Relaxed structures from a DFT study of gaseous Sr(OH); name: hydroxostrontium

They can include metastable forms and fragments. An ion may have rearranged or come apart. Learned potentials proposed many of the starting structures.

The neutral form of Sr(OH) (1 H, 1 O and 1 Sr atoms, doublet), relaxed in ωB97X-D3(BJ):
3
pbc="F F F"
Sr 0.357 -1.126 1.263
O -0.08 0.254 -0.282
H -0.277 0.872 -0.981

The cation of Sr(OH) (1 H, 1 O and 1 Sr atoms, charge +1, singlet), relaxed in ωB97X-D3(BJ):
3
pbc="F F F"
Sr 0.317 -1.088 1.233
O -0.068 0.234 -0.263
H -0.249 0.854 -0.969

The anion of Sr(OH) (1 H, 1 O and 1 Sr atoms, charge -1, singlet), relaxed in ωB97X-D3(BJ):
3
pbc="F F F"
Sr -0.001 -0.662 -1.646
O 0 0.152 0.381
H 0.001 0.51 1.265
